Relaxed structures: P63/mmc Hf(0001) on P-3m1 La2O2S(0001)

7 cells of Hf(0001) on 4 of La2O2S(0001), with [41-50] along [11-20]; the film is strained by −4.0% and −4.0% in the plane and +1.6% along its normal. The learned potential PET-MAD placed the film on the substrate, for up to three pairs of terminations. DFT then relaxed up to 6 Å on each side of the interface, with the rest of the substrate held and the rest of the film rigid, and the same atoms of each slab alone.

The interface (Hf35La24O24S12), relaxed in r2SCAN+rVV10:
95
Lattice="8.0848 0 0 -4.0424 7.0017 0 0 0 44.8" pbc="T T F"
O -0.005 2.33 6.727
O 4.037 2.33 6.727
O -2.026 5.831 6.727
O 2.016 5.831 6.727
La 2.015 1.164 7.295
La 6.057 1.164 7.295
La -0.006 4.665 7.295
La 4.036 4.665 7.295
S 4.037 0.001 9.263
S 8.08 0.001 9.263
S 2.016 3.501 9.263
S 6.059 3.501 9.263
La -0.007 2.331 11.22
La 4.035 2.331 11.22
La -2.028 5.832 11.22
La 2.014 5.832 11.22
O 2.021 1.167 11.852
O 6.064 1.167 11.852
O 0 4.668 11.852
O 4.042 4.668 11.852
O 0 2.334 13.632
O 4.042 2.334 13.632
O -2.021 5.835 13.632
O 2.021 5.835 13.632
La 2.021 1.167 14.267
La 6.064 1.167 14.267
La 0 4.668 14.267
La 4.042 4.668 14.267
S 0 0 16.208
S 4.042 0 16.208
S -2.021 3.501 16.208
S 2.021 3.501 16.208
La 0 2.334 18.149
La 4.042 2.334 18.149
La -2.021 5.835 18.149
La 2.021 5.835 18.149
O 2.021 1.167 18.784
O 6.064 1.167 18.784
O 0 4.668 18.784
O 4.042 4.668 18.784
O 0 2.334 20.564
O 4.042 2.334 20.564
O -2.021 5.835 20.564
O 2.021 5.835 20.564
La 2.027 1.158 21.197
La 6.067 1.178 21.2
La -0.007 4.673 21.199
La 4.033 4.67 21.198
S 4.142 0.02 23.116
S 1.982 3.449 23.157
S 6.002 3.542 23.16
S -4.017 6.984 23.196
La 3.982 2.319 24.974
La -0.168 2.356 24.957
La 2.02 5.741 24.991
La -1.827 5.955 24.964
O 0.073 4.56 25.617
O 2.612 1.014 26.556
O 5.715 1.867 26.572
O 3.2 3.988 26.662
Hf -0.14 4.605 27.706
Hf 4.476 0.544 27.848
Hf 2.102 2.619 27.922
Hf 5.085 3.669 27.868
Hf -2.457 6.641 28.045
Hf -0.781 1.592 28.069
Hf 2.763 5.608 28.134
Hf 3.884 2.29 30.308
Hf 6.159 0.317 30.513
Hf 0.99 1.268 30.492
Hf -1.33 3.318 30.452
Hf 1.538 4.255 30.476
Hf 4.46 5.273 30.501
Hf -0.714 6.3 30.452
Hf 4.431 0.621 33.09
Hf -0.766 1.622 33.09
Hf 2.121 2.622 33.09
Hf 5.008 3.622 33.09
Hf -0.189 4.622 33.09
Hf 2.699 5.623 33.09
Hf -2.499 6.623 33.09
Hf 6.167 0.284 35.684
Hf 0.97 1.284 35.684
Hf 3.857 2.285 35.684
Hf -1.34 3.285 35.684
Hf 1.547 4.285 35.684
Hf 4.435 5.285 35.684
Hf -0.762 6.285 35.684
Hf 4.437 0.619 38.163
Hf -0.76 1.619 38.163
Hf 2.128 2.62 38.163
Hf 5.015 3.62 38.163
Hf -0.182 4.62 38.163
Hf 2.705 5.62 38.163
Hf -2.492 6.62 38.163

The strained slab of P63/mmc Hf(0001) alone (Hf35), relaxed in r2SCAN+rVV10:
35
Lattice="8.0848 0 0 -4.0424 7.0017 0 0 0 24" pbc="T T F"
Hf 4.505 0.564 6.926
Hf -0.692 1.564 6.925
Hf 2.195 2.565 6.927
Hf 5.082 3.565 6.927
Hf -0.115 4.565 6.925
Hf 2.773 5.566 6.926
Hf -2.425 6.566 6.926
Hf 6.219 0.237 9.356
Hf 1.022 1.237 9.356
Hf 3.909 2.237 9.356
Hf -1.288 3.237 9.355
Hf 1.599 4.238 9.355
Hf 4.487 5.238 9.356
Hf -0.711 6.238 9.356
Hf 4.487 0.612 12.001
Hf -0.711 1.612 12.001
Hf 2.177 2.612 12.001
Hf 5.064 3.612 12.001
Hf -0.133 4.613 12.001
Hf 2.754 5.613 12.001
Hf -2.443 6.613 12.001
Hf 6.223 0.274 14.594
Hf 1.026 1.274 14.594
Hf 3.913 2.275 14.594
Hf -1.284 3.275 14.594
Hf 1.603 4.275 14.594
Hf 4.491 5.275 14.594
Hf -0.707 6.276 14.594
Hf 4.493 0.609 17.073
Hf -0.704 1.609 17.073
Hf 2.183 2.61 17.073
Hf 5.071 3.61 17.073
Hf -0.127 4.61 17.073
Hf 2.761 5.61 17.073
Hf -2.437 6.611 17.073
